Relaxed structures from a DFT study of these cases:
- tetraisopropoxohafnium adsorbed on a full inhibitor layer of acetylacetone (enol) (bound by Hacac → C5H7O2* + ½ H2; 2.7 per nm²) on bare W(110)
- the reaction Hf(OiPr)4 → C12H27HfO4* + H* (by C-H scission; Hf(OiPr)4 = tetraisopropoxohafnium) at a full inhibitor layer of acetylacetone (enol) (bound by Hacac → C5H7O2* + ½ H2; 2.7 per nm²) on bare W(110)
- the reaction Hf(OiPr)4 → Hf(OiPr)3* + OiPr* (Hf(OiPr)4 = tetraisopropoxohafnium) at a full inhibitor layer of acetylacetone (enol) (bound by Hacac → C5H7O2* + ½ H2; 2.7 per nm²) on bare W(110)
- tetraisopropoxohafnium adsorbed on a full inhibitor layer of acetylacetone (enol) (bound by Hacac → C5H7O2* + ½ H2; 2.7 per nm²), less one molecule per cell, on bare W(110)
- the reaction Hf(OiPr)4 → Hf(OiPr)3* + OiPr* (Hf(OiPr)4 = tetraisopropoxohafnium) at a full inhibitor layer of acetylacetone (enol) (bound by Hacac → C5H7O2* + ½ H2; 2.7 per nm²), less one molecule per cell, on bare W(110)

They can include metastable forms and reference structures, such as a clean host or a free molecule. Learned potentials proposed many of the starting structures, and made any amorphous part.

A slab (C32H56HfO12W84), relaxed in r2SCAN+rVV10 with the first 42 atoms held:
185
Lattice="12.9382 0 0 -5.9863 11.47 0 0 0 32.5" pbc="T T F"
W 3.862 0.273 6
W 11.586 0.819 6
W 6.373 1.365 6
W 1.159 1.912 6
W 8.883 2.458 6
W 3.669 3.004 6
W -1.545 3.55 6
W 6.179 4.096 6
W 0.965 4.643 6
W 8.69 5.189 6
W 3.476 5.735 6
W -1.738 6.281 6
W 5.986 6.827 6
W 0.772 7.374 6
W 8.497 7.92 6
W 3.283 8.466 6
W -1.931 9.012 6
W 5.793 9.558 6
W 0.579 10.104 6
W -4.635 10.651 6
W 3.09 11.197 6
W 0 0 8.235
W 7.724 0.546 8.235
W 2.51 1.092 8.235
W 10.235 1.639 8.235
W 5.021 2.185 8.235
W -0.193 2.731 8.235
W 7.531 3.277 8.235
W 2.317 3.823 8.235
W 10.042 4.37 8.235
W 4.828 4.916 8.235
W -0.386 5.462 8.235
W 7.338 6.008 8.235
W 2.124 6.554 8.235
W -3.09 7.101 8.235
W 4.635 7.647 8.235
W -0.579 8.193 8.235
W 7.145 8.739 8.235
W 1.931 9.285 8.235
W -3.283 9.832 8.235
W 4.441 10.378 8.235
W -0.772 10.924 8.235
W 11.598 0.827 10.448
W 8.668 5.191 10.445
W 0.753 7.372 10.433
W 5.782 9.561 10.441
W 3.841 0.277 10.464
W 6.367 1.346 10.516
W 1.153 1.894 10.499
W 8.86 2.457 10.465
W 3.655 3.008 10.47
W -1.542 3.532 10.495
W 6.164 4.062 10.492
W 0.946 4.644 10.464
W 3.476 5.715 10.51
W -1.753 6.26 10.464
W 5.981 6.82 10.468
W 8.515 7.925 10.493
W 3.269 8.441 10.459
W -1.921 8.996 10.451
W 0.599 10.114 10.481
W -4.638 10.631 10.518
W 3.102 11.187 10.451
W 4.438 10.297 12.532
W 2.52 1.035 12.62
W 7.56 3.253 12.636
W -0.386 5.466 12.628
W 7.36 5.964 12.591
W 2.066 6.567 12.648
W -0.571 8.144 12.566
W -0.811 10.88 12.643
W 7.865 0.511 12.708
W 10.21 1.6 12.657
W -0.138 2.779 12.722
W 2.267 3.785 12.712
W 9.982 4.366 12.671
W 4.921 4.947 12.715
W -3.097 7.094 12.684
W 4.674 7.617 12.678
W 7.051 8.694 12.664
W 1.896 9.276 12.671
W -3.165 9.792 12.729
W 4.979 2.1 12.809
W 6.899 11.387 12.814
O 11.963 1.491 14.123
O 7.493 1.894 14.248
O 4.138 3.718 14.154
O -0.599 4.192 14.296
O 4.543 6.379 14.338
O -3.544 8.435 14.317
O 1.504 10.637 14.315
O -3.609 11.183 14.277
C 2.37 5.297 14.619
C 3.16 6.544 14.629
C 0.12 10.679 14.647
C 5.509 0.537 14.745
C 10.673 1.65 14.733
C 6.138 1.87 14.694
C 10.233 3.033 14.749
C -1.97 4.289 14.687
C 8.015 8.448 14.667
C -4.957 11.106 14.743
C 2.858 3.916 14.763
C 7.42 9.758 14.831
H 1.431 5.395 15.159
H 7.864 6.37 15.22
H 4.589 0.521 15.327
H 9.277 3.126 15.26
H 0.016 8.646 15.335
H 6.503 9.721 15.411
H 4.61 11.141 15.524
H -1.707 6.229 15.566
C 7.641 7.362 15.64
H 3.406 8.448 15.596
H 0.803 1.571 15.654
H 6.238 3.758 15.73
C -0.263 9.652 15.675
C 10.313 0.689 15.815
C -2.126 5.253 15.83
C 2.977 7.463 15.806
C 0.825 0.523 15.938
H 9.228 0.698 15.939
C 6.053 2.701 15.943
H 6.572 7.393 15.858
H -1.339 9.657 15.852
H 2.957 2.173 15.996
H 1.919 7.594 16.031
C 2.689 3.227 16.071
H 9.76 5.393 16.074
H -0.112 0.284 16.437
H 5.087 2.607 16.428
H 1.649 3.302 16.386
H 1.64 0.367 16.65
H 6.82 2.343 16.639
H 8.215 7.46 16.571
H 0.259 9.848 16.621
H -1.613 4.877 16.726
H 3.473 7.043 16.692
H 10.779 0.935 16.777
H 3.307 3.704 16.842
H -3.474 9.81 16.974
H 8.084 4.485 17.183
H 0.693 5.521 17.369
H 0.386 7.968 18.025
C -3.379 9.699 18.064
H 9.919 3.155 18.187
H -1.467 10.699 18.16
H 8.383 2.279 18.314
C 8.191 4.442 18.277
O -2.804 8.434 18.307
H 7.525 8.993 18.281
H 3.132 0.309 18.385
C 1.052 5.302 18.378
H 2.142 5.362 18.377
H -5.229 10.734 18.548
C 8.928 3.165 18.647
H 6.185 3.683 18.583
H 0.758 4.283 18.634
H 6.315 5.451 18.606
C -2.459 10.784 18.603
O 8.948 5.552 18.681
C -4.76 9.761 18.701
C 6.807 4.522 18.901
C 0.804 7.726 19.006
H 1.885 7.875 18.971
O -0.944 6.132 19.394
C 0.455 6.291 19.364
Hf -2.743 6.832 19.379
H 9.05 3.108 19.732
H 0.381 8.42 19.736
H -2.365 10.682 19.688
H -4.668 9.589 19.777
H 6.888 4.503 19.99
H 0.839 6.066 20.369
O -3.24 7.286 21.174
H 7.144 6.818 21.766
H 8.128 5.403 22.173
H 8.069 9.158 22.204
C 7.88 6.424 22.47
C 9.124 7.296 22.458
H -3.213 9.339 22.808
C -4.115 8.728 22.868
H -3.077 6.877 23.157
H 7.431 6.395 23.465
H -4.495 8.766 23.89

A slab (C32H56HfO12W84), relaxed in r2SCAN+rVV10 with the first 42 atoms held:
185
Lattice="12.9382 0 0 -5.9863 11.47 0 0 0 32.5" pbc="T T F"
W 3.862 0.273 6
W 11.586 0.819 6
W 6.373 1.365 6
W 1.159 1.912 6
W 8.883 2.458 6
W 3.669 3.004 6
W -1.545 3.55 6
W 6.179 4.096 6
W 0.965 4.643 6
W 8.69 5.189 6
W 3.476 5.735 6
W -1.738 6.281 6
W 5.986 6.827 6
W 0.772 7.374 6
W 8.497 7.92 6
W 3.283 8.466 6
W -1.931 9.012 6
W 5.793 9.558 6
W 0.579 10.104 6
W -4.635 10.651 6
W 3.09 11.197 6
W 0 0 8.235
W 7.724 0.546 8.235
W 2.51 1.092 8.235
W 10.235 1.639 8.235
W 5.021 2.185 8.235
W -0.193 2.731 8.235
W 7.531 3.277 8.235
W 2.317 3.823 8.235
W 10.042 4.37 8.235
W 4.828 4.916 8.235
W -0.386 5.462 8.235
W 7.338 6.008 8.235
W 2.124 6.554 8.235
W -3.09 7.101 8.235
W 4.635 7.647 8.235
W -0.579 8.193 8.235
W 7.145 8.739 8.235
W 1.931 9.285 8.235
W -3.283 9.832 8.235
W 4.441 10.378 8.235
W -0.772 10.924 8.235
W 11.598 0.827 10.45
W 8.668 5.191 10.443
W 0.753 7.372 10.432
W 5.782 9.561 10.441
W 3.841 0.277 10.464
W 6.367 1.345 10.518
W 1.153 1.895 10.502
W 8.86 2.455 10.464
W 3.654 3.007 10.469
W -1.542 3.531 10.496
W 6.163 4.06 10.494
W 0.945 4.644 10.465
W 3.477 5.714 10.509
W -1.753 6.259 10.463
W 5.981 6.822 10.467
W 8.516 7.925 10.491
W 3.268 8.443 10.456
W -1.921 8.995 10.45
W 0.599 10.113 10.48
W -4.638 10.633 10.519
W 3.102 11.188 10.45
W 4.439 10.298 12.53
W 2.522 1.036 12.621
W 7.559 3.252 12.635
W -0.386 5.466 12.628
W 7.359 5.966 12.588
W 2.072 6.57 12.641
W -0.571 8.142 12.567
W -0.811 10.878 12.64
W 7.864 0.511 12.712
W 10.207 1.601 12.66
W -0.138 2.782 12.727
W 2.268 3.788 12.717
W 9.981 4.363 12.663
W 4.92 4.945 12.712
W -3.099 7.095 12.68
W 4.671 7.615 12.68
W 7.053 8.699 12.661
W 1.898 9.277 12.666
W -3.168 9.791 12.728
W 4.974 2.095 12.814
W 6.899 11.39 12.819
O 11.964 1.498 14.132
O 7.465 1.892 14.247
O 4.126 3.725 14.153
O -0.606 4.204 14.305
O 4.572 6.379 14.343
O -3.547 8.431 14.318
O 1.509 10.628 14.316
O -3.616 11.18 14.275
C 2.382 5.33 14.616
C 3.193 6.562 14.624
C 0.127 10.657 14.649
C 10.672 1.659 14.737
C 6.112 1.848 14.704
C 10.226 3.041 14.746
C -1.981 4.299 14.678
C 8.011 8.443 14.662
C 5.506 0.504 14.761
C 2.85 3.941 14.767
C 7.416 9.753 14.832
C -4.96 11.101 14.751
H 1.445 5.446 15.158
H 7.827 6.358 15.185
H 4.58 0.477 15.333
H 9.269 3.132 15.254
H 0.009 8.601 15.273
H 6.497 9.714 15.409
H -1.76 6.261 15.524
H 4.609 11.156 15.544
C 7.627 7.35 15.621
H 3.476 8.474 15.559
C -0.261 9.598 15.645
H 0.821 1.559 15.686
H 6.185 3.736 15.743
C 10.314 0.706 15.827
C -2.17 5.283 15.798
H 6.561 7.395 15.849
C 3.017 7.506 15.783
H -1.337 9.605 15.822
C 0.832 0.506 15.957
H 9.23 0.719 15.956
H 2.928 2.208 16.018
C 6.018 2.675 15.954
H 9.71 5.41 16.02
H 1.96 7.671 15.989
C 2.674 3.266 16.081
H 5.052 2.565 16.438
H 1.633 3.356 16.391
H -0.106 0.271 16.455
H 8.209 7.417 16.548
H 0.261 9.752 16.6
H 1.648 0.332 16.665
H 6.789 2.329 16.652
H -1.67 4.936 16.712
H 3.49 7.091 16.683
H 10.785 0.961 16.785
H 3.297 3.742 16.849
H -3.344 9.712 16.959
H 7.932 4.545 17.113
H 0.582 5.827 17.238
H -0.383 3.557 17.909
C -3.22 9.61 18.048
H 9.802 3.284 18.133
H -1.371 10.729 18.093
C 8.052 4.544 18.206
H 2.048 5.484 18.173
C 1.041 5.901 18.227
H 8.286 2.388 18.334
O -2.57 8.377 18.286
H 7.729 8.795 18.32
H 3.169 0.246 18.365
H 6.16 5.526 18.519
H 1.115 6.958 18.49
H -5.12 10.55 18.532
C 8.821 3.297 18.614
H 6.068 3.756 18.572
O 8.789 5.688 18.558
C -2.353 10.747 18.565
C -4.593 9.61 18.708
C 6.675 4.621 18.845
H 1.022 3.185 18.922
C 0.048 3.681 18.907
C 0.193 5.158 19.244
O -1.076 5.757 19.322
Hf -2.724 6.737 19.309
H -0.605 3.187 19.628
H -2.221 10.648 19.646
H 8.968 3.291 19.698
H -4.481 9.475 19.788
H 6.774 4.652 19.933
H 0.664 5.243 20.234
O -3.2 7.176 21.115
H -3.573 9.429 22.421
C -3.177 7.309 22.513
H -1.855 9.008 22.512
H -1.175 6.552 22.733
H -2.43 5.307 22.825
H 8.757 7.066 22.888
C -2.852 8.749 22.876
C -2.177 6.33 23.107
H -2.875 8.892 23.958
H -2.164 6.396 24.197

A slab (C20H28O8W84), relaxed in r2SCAN+rVV10 with the first 42 atoms held:
140
Lattice="12.9382 0 0 -5.9863 11.47 0 0 0 25" pbc="T T F"
W 3.862 0.273 6
W 11.586 0.819 6
W 6.373 1.365 6
W 1.159 1.912 6
W 8.883 2.458 6
W 3.669 3.004 6
W -1.545 3.55 6
W 6.179 4.096 6
W 0.965 4.643 6
W 8.69 5.189 6
W 3.476 5.735 6
W -1.738 6.281 6
W 5.986 6.827 6
W 0.772 7.374 6
W 8.497 7.92 6
W 3.283 8.466 6
W -1.931 9.012 6
W 5.793 9.558 6
W 0.579 10.104 6
W -4.635 10.651 6
W 3.09 11.197 6
W 0 0 8.235
W 7.724 0.546 8.235
W 2.51 1.092 8.235
W 10.235 1.639 8.235
W 5.021 2.185 8.235
W -0.193 2.731 8.235
W 7.531 3.277 8.235
W 2.317 3.823 8.235
W 10.042 4.37 8.235
W 4.828 4.916 8.235
W -0.386 5.462 8.235
W 7.338 6.008 8.235
W 2.124 6.554 8.235
W -3.09 7.101 8.235
W 4.635 7.647 8.235
W -0.579 8.193 8.235
W 7.145 8.739 8.235
W 1.931 9.285 8.235
W -3.283 9.832 8.235
W 4.441 10.378 8.235
W -0.772 10.924 8.235
W 11.598 0.827 10.45
W 8.669 5.19 10.444
W 0.754 7.374 10.432
W -1.92 8.997 10.449
W 5.782 9.562 10.438
W 3.103 11.187 10.45
W 3.841 0.278 10.464
W 6.368 1.348 10.516
W 1.152 1.893 10.501
W 8.861 2.458 10.465
W 3.654 3.008 10.469
W -1.542 3.531 10.497
W 6.163 4.063 10.492
W 0.945 4.642 10.465
W 3.475 5.714 10.51
W -1.753 6.259 10.464
W 5.98 6.82 10.466
W 8.516 7.924 10.491
W 3.268 8.443 10.459
W 0.599 10.116 10.483
W -4.637 10.632 10.519
W 4.439 10.3 12.531
W 2.522 1.033 12.621
W 7.558 3.258 12.634
W -0.387 5.469 12.626
W 7.355 5.967 12.589
W 2.065 6.569 12.642
W -0.571 8.146 12.562
W -0.811 10.888 12.646
W 7.865 0.513 12.705
W 10.209 1.598 12.656
W -0.135 2.773 12.728
W 2.267 3.783 12.713
W 9.982 4.364 12.674
W 4.914 4.953 12.716
W -3.095 7.093 12.68
W 4.672 7.62 12.674
W 7.052 8.694 12.655
W 1.895 9.279 12.675
W -3.161 9.787 12.726
W 4.98 2.107 12.81
W 6.908 11.387 12.825
O 11.991 1.487 14.147
O 7.51 1.901 14.249
O 4.127 3.727 14.158
O -0.618 4.195 14.286
O 4.531 6.389 14.341
O -3.541 8.427 14.316
O 1.493 10.647 14.318
O -3.595 11.174 14.275
C 2.357 5.308 14.614
C 3.15 6.552 14.63
C 8.014 8.435 14.646
C 5.512 0.571 14.744
C 10.692 1.633 14.731
C 6.158 1.896 14.694
C 10.233 3.008 14.742
C -1.989 4.276 14.686
C 0.111 10.704 14.651
C -4.94 11.095 14.746
C 2.845 3.926 14.766
C 7.413 9.752 14.786
H 9.275 3.088 15.248
H 1.418 5.409 15.156
H 4.594 0.565 15.328
H 7.913 6.381 15.279
H -0.021 8.68 15.359
H 6.5 9.716 15.372
H 4.628 11.121 15.516
H -1.786 6.217 15.582
C 7.635 7.378 15.646
H 3.404 8.453 15.6
H 6.292 3.793 15.703
C -0.288 9.69 15.689
C 10.327 0.667 15.808
H 0.887 1.51 15.77
C -2.144 5.218 15.848
H 6.557 7.38 15.813
C 2.961 7.474 15.804
H -1.367 9.716 15.849
H 9.242 0.673 15.927
C 6.079 2.745 15.935
C 0.865 0.446 15.99
H 2.951 2.208 16.04
H 1.9 7.618 16.007
C 2.676 3.261 16.087
H 9.746 5.297 16.135
H 5.103 2.687 16.406
H 1.633 3.336 16.394
H -0.085 0.217 16.466
H 8.153 7.542 16.601
H 0.224 9.889 16.64
H 1.667 0.207 16.699
H 6.827 2.383 16.652
H -1.573 4.856 16.713
H 3.436 7.049 16.698
H 10.791 0.912 16.771
H 3.287 3.759 16.85

A slab (C32H56HfO12W84), relaxed in r2SCAN+rVV10 with the first 42 atoms held:
185
Lattice="12.9382 0 0 -5.9863 11.47 0 0 0 32.5" pbc="T T F"
W 3.862 0.273 6
W 11.586 0.819 6
W 6.373 1.365 6
W 1.159 1.912 6
W 8.883 2.458 6
W 3.669 3.004 6
W -1.545 3.55 6
W 6.179 4.096 6
W 0.965 4.643 6
W 8.69 5.189 6
W 3.476 5.735 6
W -1.738 6.281 6
W 5.986 6.827 6
W 0.772 7.374 6
W 8.497 7.92 6
W 3.283 8.466 6
W -1.931 9.012 6
W 5.793 9.558 6
W 0.579 10.104 6
W -4.635 10.651 6
W 3.09 11.197 6
W 0 0 8.235
W 7.724 0.546 8.235
W 2.51 1.092 8.235
W 10.235 1.639 8.235
W 5.021 2.185 8.235
W -0.193 2.731 8.235
W 7.531 3.277 8.235
W 2.317 3.823 8.235
W 10.042 4.37 8.235
W 4.828 4.916 8.235
W -0.386 5.462 8.235
W 7.338 6.008 8.235
W 2.124 6.554 8.235
W -3.09 7.101 8.235
W 4.635 7.647 8.235
W -0.579 8.193 8.235
W 7.145 8.739 8.235
W 1.931 9.285 8.235
W -3.283 9.832 8.235
W 4.441 10.378 8.235
W -0.772 10.924 8.235
W 8.672 5.187 10.449
W 0.748 7.377 10.43
W 3.27 8.458 10.445
W 5.783 9.567 10.449
W 3.097 11.184 10.431
W 3.848 0.271 10.482
W 11.598 0.824 10.459
W 6.359 1.342 10.492
W 1.149 1.899 10.499
W 8.855 2.462 10.457
W 3.646 3.009 10.46
W -1.54 3.542 10.485
W 6.166 4.076 10.462
W 0.94 4.642 10.461
W 3.476 5.718 10.493
W -1.727 6.299 10.51
W 5.988 6.839 10.461
W 8.526 7.932 10.487
W -1.9 9.017 10.488
W 0.563 10.075 10.499
W -4.633 10.632 10.516
W 7.788 0.485 12.628
W 2.52 1.039 12.615
W 10.194 1.582 12.567
W 4.911 4.938 12.647
W -0.395 5.46 12.622
W 7.355 5.97 12.567
W 2.098 6.549 12.578
W 1.944 9.292 12.571
W 4.424 10.304 12.566
W 4.995 2.132 12.694
W 7.529 3.252 12.656
W 2.25 3.802 12.736
W 9.972 4.336 12.67
W -3.113 7.088 12.653
W 4.647 7.609 12.703
W 7.077 8.719 12.666
W -3.146 9.788 12.691
W -0.131 2.771 12.762
W -0.684 10.895 12.827
W 6.928 11.413 12.822
W -0.501 8.125 13.103
O 4.11 3.749 14.123
O -0.756 1.449 14.235
O 7.612 1.84 14.252
O -0.823 4.198 14.286
O 4.757 6.316 14.328
O -3.541 8.431 14.296
O -3.503 11.19 14.256
C 3.401 6.634 14.533
C 5.349 1.024 14.642
C 10.836 1.458 14.647
C 6.297 2.147 14.614
C 2.468 5.459 14.557
C 8.016 8.476 14.64
C 10.227 2.734 14.747
C 10.732 4.086 14.683
C -4.84 11.135 14.722
C 2.88 4.053 14.777
C 7.459 9.817 14.77
O -0.444 7.918 14.972
C -0.231 11.089 15.014
H 4.422 1.292 15.15
H 1.566 5.65 15.135
H 9.259 2.669 15.227
H 4.809 10.861 15.245
H 7.899 6.447 15.332
H 4.061 8.452 15.422
H 6.569 9.817 15.394
H 9.329 0.317 15.525
H 6.664 4.108 15.459
C 10.418 0.366 15.576
H -2.689 5.988 15.563
C 3.299 7.689 15.601
H 2.333 8.19 15.573
O 1.069 10.998 15.575
H 1.131 1.553 15.75
C 7.601 7.45 15.66
H -2.181 10.33 15.665
C 6.302 3.12 15.768
C 10.266 4.936 15.821
H 6.516 7.449 15.77
H -0.728 6.154 15.9
C 1.015 0.495 15.969
H 9.238 4.645 16.05
C -1.19 10.547 16.048
C 2.73 3.485 16.15
H 3.012 2.433 16.187
H 5.313 3.244 16.197
C -0.623 7.195 16.203
H -2.658 7.959 16.279
H 0.045 0.354 16.441
H -0.758 9.64 16.441
H 6.974 2.723 16.536
H 1.688 3.571 16.463
H 10.731 0.539 16.611
H 3.465 7.268 16.599
H 8.061 7.643 16.639
H 1.793 0.185 16.679
H -2.07 4.778 16.727
H 1.426 6.725 16.804
H 3.346 4.04 16.87
H -1.284 11.266 16.875
C -1.873 7.647 16.962
C 0.557 7.266 17.157
H 0.845 8.295 17.383
Hf 1.783 11.031 17.425
H -2.234 6.82 17.575
H -1.649 8.474 17.635
H 4.947 8.689 17.687
O 3.294 9.869 17.71
O 8.32 1.36 17.907
H 0.239 6.81 18.098
H 9.783 3.538 18.307
C 4.336 9.243 18.415
H 5.646 10.964 18.357
H 10.7 2.097 18.766
H 7.284 3.659 18.788
O 0.519 10.632 18.8
H 3.092 7.55 18.923
C 9.881 2.755 19.061
C 5.217 10.281 19.091
H -2.155 10.477 19.054
C 8.58 1.979 19.156
H 4.398 0.653 19.368
C 3.757 8.259 19.419
C 7.405 2.868 19.531
H 6.483 2.283 19.563
H 6.037 9.8 19.629
H -0.761 8.496 19.818
H 4.629 10.865 19.805
C -1.622 11.108 19.769
H 8.688 1.2 19.93
H 4.55 7.701 19.922
H 10.132 3.218 20.018
C -0.219 10.573 19.999
H 3.18 8.799 20.174
H 7.561 3.328 20.509
C -0.235 9.146 20.521
H 0.781 8.769 20.642
H -2.184 11.123 20.705
H 0.289 11.214 20.735
H -0.744 9.095 21.486

A slab (C32H56HfO12W84), relaxed in r2SCAN+rVV10 with the first 42 atoms held:
185
Lattice="12.9382 0 0 -5.9863 11.47 0 0 0 32.5" pbc="T T F"
W 3.862 0.273 6
W 11.586 0.819 6
W 6.373 1.365 6
W 1.159 1.912 6
W 8.883 2.458 6
W 3.669 3.004 6
W -1.545 3.55 6
W 6.179 4.096 6
W 0.965 4.643 6
W 8.69 5.189 6
W 3.476 5.735 6
W -1.738 6.281 6
W 5.986 6.827 6
W 0.772 7.374 6
W 8.497 7.92 6
W 3.283 8.466 6
W -1.931 9.012 6
W 5.793 9.558 6
W 0.579 10.104 6
W -4.635 10.651 6
W 3.09 11.197 6
W 0 0 8.235
W 7.724 0.546 8.235
W 2.51 1.092 8.235
W 10.235 1.639 8.235
W 5.021 2.185 8.235
W -0.193 2.731 8.235
W 7.531 3.277 8.235
W 2.317 3.823 8.235
W 10.042 4.37 8.235
W 4.828 4.916 8.235
W -0.386 5.462 8.235
W 7.338 6.008 8.235
W 2.124 6.554 8.235
W -3.09 7.101 8.235
W 4.635 7.647 8.235
W -0.579 8.193 8.235
W 7.145 8.739 8.235
W 1.931 9.285 8.235
W -3.283 9.832 8.235
W 4.441 10.378 8.235
W -0.772 10.924 8.235
W 8.672 5.187 10.448
W 0.748 7.376 10.432
W 3.27 8.458 10.445
W 5.783 9.567 10.448
W 3.097 11.185 10.431
W 3.849 0.27 10.481
W 11.599 0.824 10.458
W 6.358 1.342 10.494
W 1.15 1.899 10.498
W 8.855 2.461 10.458
W 3.647 3.01 10.457
W -1.539 3.54 10.484
W 6.166 4.076 10.462
W 0.94 4.642 10.462
W 3.475 5.719 10.492
W -1.727 6.297 10.512
W 5.987 6.839 10.46
W 8.526 7.931 10.486
W -1.899 9.017 10.489
W 0.564 10.075 10.501
W -4.633 10.631 10.514
W 7.787 0.489 12.634
W 2.519 1.039 12.61
W 10.194 1.579 12.569
W 4.905 4.941 12.643
W -0.394 5.452 12.626
W 7.355 5.97 12.565
W 2.098 6.552 12.58
W -3.11 7.083 12.65
W 1.945 9.291 12.572
W 4.424 10.305 12.565
W 4.993 2.136 12.691
W 7.527 3.256 12.658
W 2.252 3.804 12.738
W 9.974 4.334 12.666
W 4.647 7.611 12.702
W 7.079 8.718 12.662
W -3.141 9.787 12.684
W -0.129 2.768 12.76
W -0.677 10.898 12.834
W 6.929 11.407 12.82
W -0.498 8.121 13.108
O 4.082 3.754 14.112
O 12.187 1.437 14.23
O -3.499 11.195 14.249
O 7.603 1.847 14.258
O -0.807 4.182 14.291
O 4.763 6.313 14.324
O -3.526 8.429 14.292
C 3.411 6.646 14.539
C 5.331 1.039 14.644
C 6.283 2.162 14.61
C 2.466 5.483 14.569
C 8.032 8.471 14.635
C 10.843 1.44 14.651
C 10.748 4.068 14.68
C -4.834 11.132 14.717
C 10.239 2.717 14.764
C 2.859 4.071 14.78
C 7.469 9.81 14.763
O -0.448 7.917 14.973
C -0.235 11.113 15.024
H 4.403 1.309 15.148
H 1.567 5.686 15.147
H 9.264 2.659 15.234
H 4.839 10.828 15.166
H 7.932 6.442 15.322
H 4.108 8.458 15.411
H 6.583 9.806 15.391
H 9.35 0.239 15.501
C 10.437 0.312 15.547
H 6.762 4.079 15.482
H -2.627 5.994 15.521
C 7.616 7.44 15.65
C 3.338 7.706 15.605
H 2.381 8.224 15.599
H -2.147 10.186 15.584
O 1.051 11.058 15.617
H 6.53 7.422 15.744
H 1.115 1.545 15.758
C 6.285 3.133 15.764
C 10.292 4.947 15.799
C 1.02 0.484 15.972
H 9.255 4.692 16.02
H -0.674 6.171 15.95
C -1.214 10.523 16.018
H 5.281 3.354 16.11
C 2.71 3.493 16.149
H 2.986 2.44 16.175
C -0.603 7.223 16.226
H -2.655 7.943 16.283
H 0.058 0.321 16.456
H 1.668 3.581 16.465
H -0.721 9.683 16.484
H 10.772 0.429 16.586
H 6.855 2.692 16.588
H 3.522 7.282 16.599
H 8.057 7.634 16.637
H 1.811 0.181 16.67
H -2.059 4.791 16.715
H -1.436 11.257 16.803
H 3.33 4.037 16.875
H 1.447 6.8 16.855
C -1.868 7.652 16.972
C 0.578 7.366 17.172
H 0.871 8.408 17.311
H 10.102 2.743 17.445
H 5.409 8.817 17.512
Hf 1.755 11.276 17.456
H -2.217 6.816 17.582
H -1.669 8.484 17.647
O 8.516 1.531 17.823
O 3.038 9.888 17.846
H 8.096 4.123 18.026
H 0.264 6.978 18.144
C 9.46 2.464 18.292
H 4.443 1.505 18.384
C 5.175 9.084 18.544
H 3.315 8.019 18.595
H 5.558 10.09 18.735
C 8.742 3.705 18.799
C 3.674 9.043 18.777
O 0.36 11.112 18.756
H -2.267 10.593 18.942
H 10.818 0.938 18.993
H 9.46 4.472 19.099
H 5.856 2.2 19.194
H 5.693 8.387 19.206
C 4.995 1.542 19.327
C 10.327 1.837 19.371
C 5.45 0.145 19.723
H 11.097 2.535 19.706
H 8.126 3.45 19.665
C -1.703 10.653 19.875
H 4.343 1.971 20.091
H -1.341 9.654 20.125
H 9.712 1.559 20.231
C 3.297 9.438 20.196
H 2.212 9.417 20.319
H 3.651 10.45 20.409
H 5.988 0.204 20.679
H -2.377 10.987 20.667
H 3.744 8.757 20.923
